Relaxed crystal structures

Ca5CdPb3 (P63/mcm), relaxed in r2SCAN:
{"group": "P6_3/mcm", "cell": {"a": 9.531, "c": 6.914}, "sites": [["Ca", "4d", "1/3", "2/3", 0], ["Ca", "6g", 0.2843, 0, 0.25], ["Cd", "2b", 0, 0, 0], ["Pb", "6g", 0.6231, 0, 0.25]]}

BaCaPb (P63/mmc), relaxed in r2SCAN:
{"group": "P6_3/mmc", "cell": {"a": 5.584, "c": 8.498}, "sites": [["Ba", "2a", 0, 0, 0], ["Ca", "2d", "1/3", "2/3", 0.75], ["Pb", "2c", "1/3", "2/3", 0.25]]}

SrCa3Pb2 (Pn-3m), relaxed in r2SCAN:
{"group": "Pn-3m", "origin": 2, "cell": {"a": 7.718}, "sites": [["Sr", "2a", 0.25, 0.25, 0.25], ["Ca", "6d", 0.25, 0.75, 0.75], ["Pb", "4b", 0, 0, 0]]}
